Relaxed structures from a DFT study of these cases:
- off-center O on Si's site in NiSi (Pnma)
- interstitial O in NiSi (Pnma)
- off-center O on Ni's site in NiSi (Pnma)

They can include metastable forms and reference structures, such as a clean host or a free molecule. Learned potentials proposed many of the starting structures, and made any amorphous part.

A periodic cell (Ni96OSi96), relaxed in r2SCAN:
193
Lattice="-10.2237 10.0283 0 10.2237 10.0283 0 0 -10.0283 -11.1466" pbc="T T T"
Si 0.923 -5.843 -10.678
Si -4.194 -2.511 -10.674
Si 0.913 -2.508 -10.682
Si 6.028 -2.5 -10.688
Si -4.194 0.84 -10.674
Si 0.913 0.836 -10.682
Si 6.028 0.829 -10.688
Si -4.203 4.187 -10.68
Si 0.923 4.171 -10.678
Si 6.021 4.17 -10.68
Si -9.29 0.873 -10.643
Si 0.934 7.484 -10.643
Ni -2.6 -4.187 -10.095
Ni 2.521 -4.174 -10.096
Ni -7.714 -0.836 -10.109
Ni -2.593 -0.836 -10.093
Ni 2.512 -0.836 -10.095
Ni 7.612 -0.836 -10.069
Ni -7.689 2.534 -10.081
Ni -2.6 2.516 -10.095
Ni 2.521 2.502 -10.096
Ni 7.612 2.511 -10.078
Ni -2.612 5.846 -10.078
Ni 2.535 5.823 -10.081
Ni -0.041 -7.5 -9.382
Ni -0.04 -4.182 -9.417
Ni -5.15 -0.836 -9.407
Ni -0.039 -0.836 -9.417
Ni 5.068 -0.836 -9.41
Ni -5.148 2.514 -9.407
Ni -0.04 2.511 -9.417
Ni 5.074 2.496 -9.414
Ni -0.041 5.828 -9.382
Ni 5.075 5.843 -9.407
Ni -5.149 5.861 -9.414
Ni -0.033 9.193 -9.41
Si -1.649 -5.846 -8.809
Si -1.648 -2.515 -8.838
Si 3.472 -2.503 -8.827
Si -6.754 0.838 -8.831
Si -1.648 0.844 -8.838
Si 3.472 0.832 -8.827
Si 8.582 0.839 -8.818
Si -6.747 4.193 -8.816
Si -1.649 4.175 -8.809
Si 3.477 4.164 -8.816
Si -1.641 7.518 -8.818
Si 3.47 7.519 -8.831
Si 1.647 -4.188 -7.903
Si -3.469 -0.836 -7.893
Si 1.636 -0.836 -7.895
Si -8.571 2.513 -7.891
Si -3.473 2.516 -7.896
Si 1.647 2.516 -7.903
Si 6.747 2.5 -7.888
Si 1.652 5.844 -7.891
Si 6.751 5.84 -7.896
Si -3.477 5.857 -7.888
Si -3.476 9.193 -7.886
Si 1.647 9.193 -7.9
Ni 0.04 -5.854 -7.305
Ni 0.04 -2.537 -7.344
Ni -5.073 0.835 -7.31
Ni 5.149 0.833 -7.304
Ni 0.04 0.865 -7.344
Ni -5.071 4.18 -7.306
Ni 0.04 4.182 -7.305
Ni 5.153 4.177 -7.306
Ni -5.075 7.524 -7.304
Ni 0.042 7.52 -7.306
Ni 5.151 7.522 -7.31
Ni 0.042 10.865 -7.306
Ni -2.522 -2.521 -6.64
Ni 2.603 -2.512 -6.637
Ni -2.522 0.85 -6.64
Ni 2.603 0.84 -6.637
Ni -7.626 4.178 -6.623
Ni -2.52 4.191 -6.624
Ni 2.597 4.179 -6.623
Ni 7.703 4.166 -6.624
Ni -2.517 7.523 -6.622
Ni 2.597 7.521 -6.632
Ni -2.517 10.862 -6.622
Ni 2.597 10.864 -6.632
Si -0.946 -0.836 -6.152
Si -0.919 -4.188 -6.046
Si 4.198 -0.836 -6.036
Si -6.025 2.503 -6.039
Si -0.919 2.516 -6.046
Si 4.199 2.508 -6.042
Si -6.025 5.849 -6.042
Si -0.912 5.853 -6.034
Si 4.199 5.854 -6.039
Si -0.912 9.193 -6.038
Si 4.2 9.193 -6.042
Si -0.912 12.532 -6.034
Si 0.917 -2.535 -5.154
Si 0.917 0.864 -5.154
Si -4.189 0.84 -5.114
Si -4.212 4.185 -5.116
Si 0.908 4.181 -5.109
Si 6.012 4.172 -5.116
Si -4.198 7.525 -5.107
Si 0.917 7.526 -5.114
Si 6.034 7.517 -5.114
Si -4.198 10.86 -5.107
Si 0.917 10.859 -5.114
Si 0.908 14.204 -5.109
Ni -2.602 -0.836 -4.527
Ni 2.513 -0.836 -4.519
Ni 2.517 2.529 -4.528
Ni -2.611 2.55 -4.539
Ni -7.707 5.828 -4.528
Ni 7.613 5.806 -4.539
Ni -2.596 5.85 -4.519
Ni 2.516 5.852 -4.522
Ni -2.595 9.193 -4.52
Ni 2.521 9.193 -4.524
Ni -2.596 12.535 -4.519
Ni 2.516 12.533 -4.522
Ni -0.12 -0.836 -4.115
Ni -5.155 2.503 -3.844
Ni -0.045 2.498 -3.848
Ni 5.075 2.513 -3.841
Ni -5.148 5.844 -3.841
Ni -0.037 5.862 -3.841
Ni 5.069 5.854 -3.844
Ni -5.16 9.193 -3.837
Ni -0.034 9.193 -3.841
Ni 5.08 9.193 -3.848
Ni -0.037 12.524 -3.841
Ni -0.045 15.887 -3.848
Si -1.665 0.894 -3.285
Si 3.481 0.893 -3.267
Si -6.743 7.464 -3.267
Si 3.476 7.524 -3.252
Si 8.558 7.463 -3.285
Si 3.476 10.861 -3.252
Si -6.751 4.167 -3.248
Si -1.634 4.187 -3.248
Si 3.473 4.189 -3.248
Si -1.643 7.524 -3.249
Si -1.643 10.861 -3.249
Si -1.634 14.199 -3.248
O 0.41 -0.836 -2.254
Si -3.47 2.509 -2.329
Si 1.633 2.522 -2.324
Si 6.754 5.848 -2.329
Si -3.473 5.854 -2.322
Si 1.646 5.857 -2.326
Si -8.171 9.193 -2.261
Si -3.472 9.193 -2.324
Si 1.645 9.193 -2.327
Si 6.766 9.193 -2.347
Si -3.473 12.532 -2.322
Si 1.646 12.528 -2.326
Si 1.633 15.863 -2.324
Ni -5.066 4.161 -1.737
Ni 0.04 4.207 -1.732
Ni 5.157 4.196 -1.737
Ni -5.065 7.52 -1.725
Ni 0.041 7.523 -1.733
Ni 5.16 7.528 -1.738
Ni -5.065 10.866 -1.725
Ni 0.041 10.863 -1.733
Ni 5.16 10.857 -1.738
Ni 0.04 14.178 -1.732
Ni -0.034 1.018 -1.599
Ni -0.034 17.367 -1.599
Ni -2.526 4.185 -1.053
Ni 2.601 4.188 -1.055
Ni -2.519 7.522 -1.051
Ni 2.594 7.524 -1.055
Ni 7.709 7.542 -1.069
Ni 7.709 10.843 -1.069
Ni -2.519 10.863 -1.051
Ni 2.594 10.861 -1.055
Ni -2.526 14.2 -1.053
Ni 2.601 14.197 -1.055
Ni -7.579 7.443 -1.014
Ni -7.579 10.943 -1.014
Si -5.994 5.819 -0.452
Si -0.918 5.856 -0.459
Si 4.201 5.862 -0.465
Si -0.917 9.193 -0.467
Si 4.198 9.193 -0.462
Si -0.918 12.529 -0.459
Si 4.201 12.523 -0.465
Si -5.994 12.567 -0.452
Si -0.936 2.587 -0.406
Si -6.006 9.193 -0.439
Si 9.286 9.193 -0.409
Si -0.936 15.798 -0.406

A periodic cell (Ni96OSi96), relaxed in r2SCAN:
193
Lattice="-10.2237 10.0283 0 10.2237 10.0283 0 0 -10.0283 -11.1466" pbc="T T T"
Si 0.942 -5.836 -10.676
Si -4.197 -2.511 -10.679
Si 0.931 -2.497 -10.682
Si 6.051 -2.494 -10.678
Si -9.303 0.839 -10.679
Si -4.193 0.831 -10.679
Si 0.905 0.835 -10.678
Si -4.198 4.18 -10.681
Si 0.899 4.177 -10.681
Si 6.006 4.193 -10.68
Si 0.901 7.538 -10.673
Si 5.998 0.867 -10.647
Ni -2.591 -4.188 -10.105
Ni 2.533 -4.174 -10.093
Ni -7.707 -0.823 -10.09
Ni -2.594 -0.841 -10.093
Ni 2.525 -0.824 -10.095
Ni 7.618 -0.819 -10.084
Ni -7.692 2.509 -10.088
Ni -2.596 2.509 -10.088
Ni 2.499 2.514 -10.085
Ni -2.591 5.835 -10.087
Ni 2.49 5.852 -10.091
Ni 7.646 2.592 -10.031
Ni -0.015 -7.505 -9.397
Ni -0.015 -4.173 -9.415
Ni -5.146 -0.84 -9.41
Ni -0.038 -0.839 -9.409
Ni 5.071 -0.835 -9.403
Ni -5.139 2.505 -9.41
Ni -0.049 2.506 -9.411
Ni 5.059 2.531 -9.392
Ni -5.142 5.856 -9.413
Ni -0.049 5.852 -9.412
Ni 5.051 5.853 -9.418
Ni -0.04 9.205 -9.393
Si -1.62 -5.818 -8.792
Si -1.634 -2.526 -8.844
Si 3.48 -2.5 -8.83
Si -6.743 0.837 -8.82
Si -1.643 0.832 -8.827
Si 3.472 0.844 -8.824
Si 8.58 0.861 -8.835
Si -6.735 4.179 -8.823
Si -1.645 4.176 -8.815
Si 3.447 4.187 -8.817
Si -1.649 7.527 -8.828
Si 3.446 7.523 -8.837
Si 1.67 -4.187 -7.899
Si -3.466 -0.861 -7.891
Si 1.649 -0.835 -7.902
Si -8.559 2.506 -7.891
Si -3.463 2.502 -7.882
Si 1.634 2.507 -7.896
Si 6.755 2.528 -7.883
Si 1.626 5.847 -7.894
Si 6.742 5.82 -7.929
Si -3.465 5.85 -7.895
Si -3.468 9.198 -7.894
Si 1.642 9.198 -7.891
Ni 0.066 -5.856 -7.304
Ni 0.065 -2.537 -7.333
Ni -5.062 0.831 -7.305
Ni 0.038 0.845 -7.307
Ni 5.152 0.843 -7.305
Ni -5.063 4.178 -7.302
Ni 0.033 4.179 -7.303
Ni 5.135 4.175 -7.308
Ni -5.067 7.522 -7.305
Ni 0.031 7.525 -7.307
Ni 5.134 7.499 -7.346
Ni 0.038 10.871 -7.309
Ni -2.509 -2.582 -6.692
Ni 2.615 -2.506 -6.636
Ni -2.512 0.815 -6.628
Ni 2.599 0.836 -6.631
Ni -7.608 4.174 -6.624
Ni -2.518 4.184 -6.617
Ni 2.581 4.172 -6.623
Ni 7.708 4.189 -6.613
Ni -2.517 7.524 -6.625
Ni 2.578 7.515 -6.635
Ni -2.519 10.871 -6.63
Ni 2.601 10.864 -6.625
Si -0.87 -0.872 -6.102
Si 4.17 5.839 -6.054
Si 4.179 9.177 -6.081
Si -0.893 -4.193 -6.044
Si 4.204 -0.832 -6.04
Si -6.009 2.5 -6.033
Si -0.929 2.514 -6.038
Si 4.192 2.506 -6.034
Si -6.017 5.85 -6.036
Si -0.917 5.855 -6.033
Si -0.918 9.199 -6.042
Si -0.914 12.539 -6.04
Si 5.997 7.456 -5.199
Si 0.937 -2.532 -5.135
Si -4.19 0.807 -5.105
Si 0.928 0.842 -5.118
Si -4.199 4.179 -5.101
Si 0.901 4.18 -5.108
Si 6.013 4.175 -5.116
Si -4.197 7.523 -5.11
Si 0.908 7.522 -5.112
Si -4.197 10.865 -5.109
Si 0.915 10.864 -5.115
Si 0.931 14.193 -5.115
Ni -2.597 -1.004 -4.731
Ni 2.52 -0.835 -4.522
Ni -2.596 2.514 -4.493
Ni 2.511 2.507 -4.519
Ni 2.507 5.839 -4.521
Ni 7.632 5.817 -4.541
Ni -7.7 5.85 -4.519
Ni -2.596 5.854 -4.515
Ni -2.595 9.194 -4.52
Ni 2.511 9.192 -4.53
Ni -2.595 12.539 -4.52
Ni 2.522 12.529 -4.526
Ni -0.008 -0.864 -3.87
Ni 5.02 9.139 -3.909
Ni -5.143 2.496 -3.835
Ni -0.049 2.522 -3.826
Ni 5.076 2.506 -3.84
Ni -5.156 5.858 -3.838
Ni -0.039 5.858 -3.836
Ni 5.061 5.853 -3.848
Ni -5.15 9.191 -3.84
Ni -0.041 9.195 -3.843
Ni -0.041 12.531 -3.843
Ni -0.022 15.859 -3.848
Si -1.527 0.761 -3.518
Si 3.474 0.839 -3.252
Si -6.765 4.176 -3.256
Si 3.436 7.513 -3.253
Si 8.644 7.469 -3.307
Si -1.644 10.865 -3.251
Si 3.468 10.858 -3.256
Si -1.639 4.187 -3.231
Si 3.468 4.174 -3.25
Si -6.757 7.525 -3.245
Si -1.641 7.525 -3.249
Si -1.635 14.199 -3.249
Si 6.741 8.803 -2.587
O 7.566 10.223 -2.386
Si 1.647 2.514 -2.317
Si -3.532 2.615 -2.275
Si 6.741 5.817 -2.34
Si -3.471 5.851 -2.324
Si 1.652 5.86 -2.32
Si -8.57 9.204 -2.324
Si -3.47 9.191 -2.321
Si 1.637 9.199 -2.325
Si -3.47 12.534 -2.322
Si 1.64 12.537 -2.331
Si 1.638 15.888 -2.316
Ni 0.077 0.847 -1.727
Ni -5.11 4.229 -1.727
Ni 0.062 4.213 -1.736
Ni 5.15 4.174 -1.734
Ni -5.074 7.521 -1.73
Ni 0.039 7.526 -1.732
Ni 5.122 7.537 -1.721
Ni -5.072 10.861 -1.731
Ni 0.034 10.864 -1.732
Ni 5.072 10.959 -1.697
Ni 0.041 14.203 -1.735
Ni 0.037 17.578 -1.728
Ni 2.611 4.183 -1.052
Ni 7.719 7.443 -1.054
Ni -2.519 7.516 -1.053
Ni 2.605 7.535 -1.053
Ni -7.615 10.871 -1.052
Ni -2.516 10.864 -1.053
Ni 2.562 10.872 -1.056
Ni -2.517 14.208 -1.052
Ni 2.578 14.213 -1.052
Ni -2.507 4.201 -1.025
Ni -7.64 7.533 -1.047
Ni 7.749 11.158 -0.8
Si -0.9 5.863 -0.455
Si 4.207 5.851 -0.46
Si -6.026 9.194 -0.459
Si -0.916 9.191 -0.461
Si 4.21 9.237 -0.466
Si -6.016 12.533 -0.458
Si -0.92 12.536 -0.462
Si -0.899 15.876 -0.463
Si -0.835 2.577 -0.424
Si -6.054 5.873 -0.45
Si 9.299 9.22 -0.42
Si 4.173 12.573 -0.442

A periodic cell (Ni96OSi96), relaxed in r2SCAN:
193
Lattice="-10.2237 10.0283 0 10.2237 10.0283 0 0 -10.0283 -11.1466" pbc="T T T"
Si 0.91 -5.848 -10.684
Si -4.187 -2.51 -10.664
Si 0.906 -2.5 -10.687
Si 6.014 -2.531 -10.653
Si -9.297 0.834 -10.672
Si -4.187 0.838 -10.664
Si 0.906 0.828 -10.687
Si 6.014 0.86 -10.653
Si -4.199 4.19 -10.697
Si 0.91 4.176 -10.684
Si 6.025 4.167 -10.697
Si 0.927 7.523 -10.672
Ni -2.593 -4.2 -10.125
Ni 2.502 -4.173 -10.091
Ni -7.697 -0.836 -10.092
Ni -2.596 -0.836 -10.067
Ni 2.512 -0.836 -10.093
Ni 7.62 -0.836 -10.085
Ni -7.707 2.52 -10.099
Ni -2.593 2.529 -10.125
Ni 2.502 2.502 -10.091
Ni 7.633 2.523 -10.074
Ni -2.591 5.834 -10.074
Ni 2.516 5.837 -10.099
Ni -0.034 -7.522 -9.409
Ni -0.038 -4.169 -9.422
Ni -5.126 -0.836 -9.382
Ni -0.052 -0.836 -9.414
Ni 5.075 -0.836 -9.422
Ni -5.169 2.527 -9.433
Ni -0.038 2.498 -9.422
Ni 5.064 2.519 -9.398
Ni -5.159 5.838 -9.398
Ni 5.055 5.83 -9.433
Ni -0.034 5.851 -9.409
Ni -0.042 9.193 -9.411
Si -1.628 -5.843 -8.826
Si -1.652 -2.523 -8.835
Si 3.474 -2.507 -8.824
Si -6.764 0.844 -8.842
Si 3.474 0.836 -8.824
Si 8.578 0.838 -8.826
Si -1.652 0.852 -8.835
Si -6.767 4.188 -8.82
Si -1.628 4.172 -8.826
Si 3.457 4.169 -8.82
Si -1.646 7.519 -8.826
Si 3.459 7.513 -8.842
Si -3.488 2.558 -7.955
Si 6.736 5.799 -7.955
Si 1.629 -4.161 -7.894
Si 1.649 -0.836 -7.907
Si -8.579 2.512 -7.897
Si 1.629 2.49 -7.894
Si 6.763 2.523 -7.89
Si -3.461 5.834 -7.89
Si 1.644 5.845 -7.897
Si -3.47 9.193 -7.89
Si 1.638 9.193 -7.896
Si -3.47 -0.836 -7.776
Ni 0.045 -5.849 -7.304
Ni 0.042 -2.468 -7.308
Ni 0.042 0.797 -7.308
Ni 5.162 0.84 -7.308
Ni -5.099 0.879 -7.337
Ni -5.081 4.193 -7.305
Ni 0.045 4.177 -7.304
Ni 5.143 4.164 -7.305
Ni -5.062 7.517 -7.308
Ni 0.031 7.519 -7.309
Ni 5.125 7.478 -7.337
Ni 0.031 10.866 -7.309
Ni -2.52 -2.651 -6.709
Ni -2.52 0.979 -6.709
Ni 2.612 -2.501 -6.633
Ni 2.612 0.83 -6.633
Ni -7.635 4.197 -6.627
Ni -2.507 4.156 -6.622
Ni 2.589 4.16 -6.627
Ni 7.716 4.201 -6.622
Ni -2.515 7.516 -6.626
Ni 2.583 7.517 -6.637
Ni -2.515 10.87 -6.626
Ni 2.583 10.868 -6.637
Si 4.193 9.193 -6.073
Si -0.883 -4.162 -6.041
Si -0.932 -0.836 -5.953
Si 4.223 -0.836 -6.041
Si -6.053 2.533 -6.043
Si -0.883 2.491 -6.041
Si 4.204 2.501 -6.029
Si -0.918 5.844 -6.041
Si 4.17 5.824 -6.043
Si -6.02 5.856 -6.029
Si -0.919 9.193 -6.041
Si -0.918 12.541 -6.041
Ni -3.033 -0.836 -5.224
Si -4.288 0.959 -5.162
Si 5.936 7.398 -5.162
Si 0.942 -2.501 -5.126
Si 0.942 0.83 -5.126
Si -4.172 4.162 -5.106
Si 0.913 4.171 -5.109
Si 6.052 4.195 -5.106
Si -4.189 7.51 -5.103
Si 0.907 7.516 -5.112
Si -4.189 10.875 -5.103
Si 0.907 10.869 -5.112
Si 0.913 14.214 -5.109
Ni 2.58 -0.836 -4.507
Ni -2.567 2.413 -4.503
Ni 2.526 2.5 -4.519
Ni -2.587 5.839 -4.517
Ni 2.496 5.839 -4.524
Ni -7.697 5.857 -4.519
Ni 7.657 5.944 -4.503
Ni -2.596 9.193 -4.517
Ni 2.494 9.193 -4.533
Ni -2.587 12.546 -4.517
Ni 2.496 12.546 -4.524
Ni 4.966 9.193 -3.884
Ni 0.143 -0.836 -3.843
Ni -5.175 2.547 -3.821
Ni -0.014 2.501 -3.844
Ni 5.091 2.529 -3.835
Ni -5.133 5.828 -3.835
Ni -0.05 5.836 -3.842
Ni 5.049 5.81 -3.821
Ni -5.137 9.193 -3.837
Ni -0.042 9.193 -3.845
Ni -0.05 12.549 -3.842
Ni -0.014 15.885 -3.844
Si -1.569 0.745 -3.251
Si -1.641 4.144 -3.265
Si -1.644 7.52 -3.253
Si 3.449 7.515 -3.263
Si 8.655 7.612 -3.251
O 7.751 9.193 -3.262
Si -1.644 10.866 -3.253
Si 3.449 10.871 -3.263
Si -1.641 14.242 -3.265
Si 3.505 0.85 -3.24
Si -6.771 4.185 -3.243
Si 3.452 4.172 -3.243
Si -6.719 7.507 -3.24
Si -3.444 2.47 -2.352
Si 6.78 5.887 -2.352
Si 1.652 2.493 -2.317
Si -3.456 5.825 -2.317
Si 1.632 5.852 -2.325
Si -8.503 9.193 -2.289
Si -3.464 9.193 -2.311
Si 1.631 9.193 -2.327
Si 1.632 12.534 -2.325
Si -3.456 12.56 -2.317
Si 1.652 15.892 -2.317
Si 6.532 9.193 -2.014
Ni 0.054 0.817 -1.718
Ni -5.07 4.158 -1.74
Ni 0.04 4.159 -1.74
Ni 5.153 4.199 -1.74
Ni -5.05 7.51 -1.72
Ni 0.03 7.522 -1.734
Ni 5.132 7.468 -1.734
Ni -5.05 10.875 -1.72
Ni 0.03 10.863 -1.734
Ni 5.132 10.918 -1.734
Ni 0.04 14.226 -1.74
Ni 0.054 17.568 -1.718
Ni -2.511 4.142 -1.064
Ni 2.588 4.179 -1.055
Ni -2.516 7.508 -1.055
Ni 2.588 7.526 -1.057
Ni -2.516 10.877 -1.055
Ni 2.588 10.86 -1.057
Ni -2.511 14.244 -1.064
Ni 2.588 14.206 -1.055
Ni -7.605 7.514 -1.035
Ni 7.703 7.467 -0.981
Ni -7.605 10.872 -1.035
Ni 7.703 10.918 -0.981
Si -6.019 5.833 -0.471
Si -0.912 5.835 -0.482
Si -0.931 9.193 -0.458
Si 4.177 9.193 -0.468
Si -6.019 12.552 -0.471
Si -0.912 12.55 -0.482
Si -0.896 2.502 -0.447
Si 4.18 5.833 -0.442
Si -6.003 9.193 -0.449
Si 9.303 9.193 -0.449
Si 4.18 12.552 -0.442
Si -0.896 15.883 -0.447

A periodic cell (Ni95OSi96), relaxed in r2SCAN:
192
Lattice="-10.2237 10.0283 0 10.2237 10.0283 0 0 -10.0283 -11.1466" pbc="T T T"
Si 0.911 -5.835 -10.688
Si -4.201 -2.507 -10.677
Si 0.852 -2.507 -10.67
Si -9.295 0.844 -10.685
Si 0.911 0.821 -10.688
Si 6.003 0.791 -10.711
Si -4.211 0.862 -10.682
Si -4.221 4.223 -10.711
Si 0.929 4.17 -10.685
Si 6.012 4.152 -10.682
Si 0.939 7.521 -10.669
Si 6.229 -2.507 -10.432
Ni -2.615 -4.194 -10.092
Ni 2.527 -4.152 -10.103
Ni 2.527 -0.863 -10.103
Ni -7.693 -0.825 -10.092
Ni -2.615 -0.82 -10.092
Ni 7.654 -0.794 -10.09
Ni -7.699 2.532 -10.103
Ni -2.599 2.528 -10.097
Ni 2.525 2.482 -10.103
Ni 7.625 2.486 -10.097
Ni -2.57 5.808 -10.09
Ni 2.53 5.839 -10.092
Ni -0.032 -7.514 -9.417
Ni -0.053 -4.184 -9.409
Ni -5.153 -0.824 -9.417
Ni -0.053 -0.83 -9.409
Ni 5.087 -0.8 -9.358
Ni -5.151 2.545 -9.427
Ni -0.032 2.5 -9.417
Ni 5.072 2.469 -9.427
Ni -5.137 5.815 -9.358
Ni -0.025 5.845 -9.408
Ni 5.071 5.838 -9.417
Ni -0.025 9.197 -9.408
Si -1.649 -5.861 -8.827
Si -1.654 -2.507 -8.83
Si 3.49 -2.507 -8.818
Si -1.649 0.847 -8.827
Si 3.463 0.821 -8.817
Si -6.749 0.856 -8.835
Si 8.599 0.854 -8.801
Si -6.761 4.193 -8.817
Si -1.625 4.16 -8.801
Si 3.475 4.158 -8.835
Si -1.615 7.521 -8.822
Si 3.477 7.521 -8.826
Si 1.637 -4.174 -7.901
Si -3.477 -0.833 -7.895
Si 1.637 -0.84 -7.901
Si -8.575 2.513 -7.9
Si -3.472 2.51 -7.901
Si 1.649 2.501 -7.9
Si 6.752 2.505 -7.901
Si -3.455 5.829 -7.867
Si 1.653 5.848 -7.893
Si 6.747 5.847 -7.895
Si -3.455 9.213 -7.867
Si 1.653 9.194 -7.893
Ni 0.038 -5.851 -7.31
Ni 0.033 -2.507 -7.31
Ni -5.075 0.846 -7.32
Ni 0.038 0.837 -7.31
Ni 5.15 0.848 -7.29
Ni -5.073 4.166 -7.29
Ni 0.052 4.17 -7.3
Ni 5.149 4.169 -7.32
Ni -5.06 7.521 -7.296
Ni 0.048 7.521 -7.299
Ni 5.151 7.521 -7.301
Ni 0.052 10.872 -7.3
Ni -2.524 -2.507 -6.626
Ni 2.601 -2.507 -6.631
Ni -2.514 0.836 -6.631
Ni 2.594 0.83 -6.626
Ni -7.63 4.185 -6.626
Ni -2.509 4.161 -6.61
Ni 2.595 4.178 -6.63
Ni 7.71 4.178 -6.631
Ni -2.513 7.521 -6.631
Ni 2.6 7.521 -6.627
Ni -2.509 10.881 -6.61
Ni 2.595 10.864 -6.63
Si -0.91 -4.178 -6.041
Si -0.91 -0.836 -6.041
Si 4.206 -0.834 -6.037
Si -6.032 2.501 -6.035
Si -0.91 2.501 -6.028
Si 4.192 2.513 -6.035
Si -6.017 5.848 -6.037
Si -0.915 5.845 -6.038
Si 4.199 5.844 -6.041
Si -0.915 9.198 -6.038
Si 4.199 9.198 -6.041
Si -0.91 12.542 -6.028
Si 0.922 -2.507 -5.113
Si -4.197 0.834 -5.126
Si 0.917 0.833 -5.11
Si -4.203 4.156 -5.098
Si 0.921 4.183 -5.103
Si 6.027 4.181 -5.126
Si -4.193 7.521 -5.102
Si 0.91 7.521 -5.106
Si 6.022 7.521 -5.092
Si -4.203 10.886 -5.098
Si 0.921 10.86 -5.103
Si 0.917 14.209 -5.11
Ni -2.589 -0.843 -4.529
Ni 2.528 -0.834 -4.522
Ni -2.597 2.494 -4.514
Ni 2.517 2.513 -4.515
Ni -7.696 5.848 -4.522
Ni -2.605 5.839 -4.521
Ni 2.516 5.883 -4.521
Ni 7.634 5.857 -4.529
Ni -2.605 9.204 -4.521
Ni 2.516 9.159 -4.521
Ni -2.597 12.548 -4.514
Ni 2.517 12.53 -4.515
Ni 5.074 5.846 -3.857
Ni 5.074 9.197 -3.857
Ni -0.029 -0.837 -3.842
Ni -5.159 2.473 -3.832
Ni -0.041 2.502 -3.838
Ni 5.065 2.541 -3.832
Ni -5.148 5.844 -3.839
Ni -0.063 5.847 -3.848
Ni -5.148 9.199 -3.839
Ni -0.063 9.196 -3.848
Ni -0.041 12.541 -3.838
Ni -0.029 15.88 -3.842
Si 3.479 0.845 -3.254
Si -6.745 4.17 -3.254
Si 3.462 4.213 -3.255
Si -6.744 7.521 -3.255
Si -1.666 7.521 -3.261
Si 3.462 10.829 -3.255
Si -1.646 0.823 -3.24
Si -1.655 4.166 -3.25
Si 3.548 7.521 -3.158
Si 8.598 7.521 -3.243
Si -1.655 10.876 -3.25
Si -1.646 14.22 -3.24
Si -3.498 2.465 -2.312
Si 1.642 2.515 -2.326
Si -3.474 5.836 -2.318
Si 1.608 5.845 -2.349
Si 6.784 5.885 -2.339
Si -8.566 9.203 -2.323
Si -3.474 9.206 -2.318
Si 1.608 9.198 -2.349
Si 6.784 9.157 -2.339
Si 1.642 12.527 -2.326
Si -3.498 12.577 -2.312
Si 1.658 15.868 -2.323
Ni 0.055 0.842 -1.74
Ni -5.073 4.165 -1.732
Ni 0.023 4.175 -1.739
Ni 5.139 4.317 -1.725
Ni -5.07 7.521 -1.731
Ni -0.016 7.521 -1.733
Ni 5.139 10.725 -1.725
Ni -5.073 10.878 -1.732
Ni 0.023 10.867 -1.739
Ni 0.055 14.201 -1.74
Ni 0.085 17.55 -1.729
Ni -2.535 4.148 -1.053
Ni 2.577 4.184 -1.063
Ni -7.621 7.521 -1.056
Ni -2.527 7.521 -1.056
Ni 2.434 7.521 -1.091
Ni 7.83 7.521 -1.059
Ni -7.611 10.888 -1.055
Ni -2.535 10.895 -1.053
Ni 2.577 10.858 -1.063
Ni 2.612 14.183 -1.055
Ni 7.72 10.858 -1.047
Ni -2.504 14.213 -1.047
O 5.077 7.521 -0.579
Si -0.909 2.502 -0.462
Si -6.023 5.845 -0.47
Si -0.944 5.832 -0.466
Si 4.148 5.989 -0.519
Si 4.148 9.053 -0.519
Si -6.023 9.198 -0.47
Si -0.944 9.21 -0.466
Si 9.354 9.203 -0.459
Si -0.909 12.54 -0.462
Si 4.209 12.482 -0.492
Si -6.015 12.588 -0.492
Si -0.87 15.867 -0.459
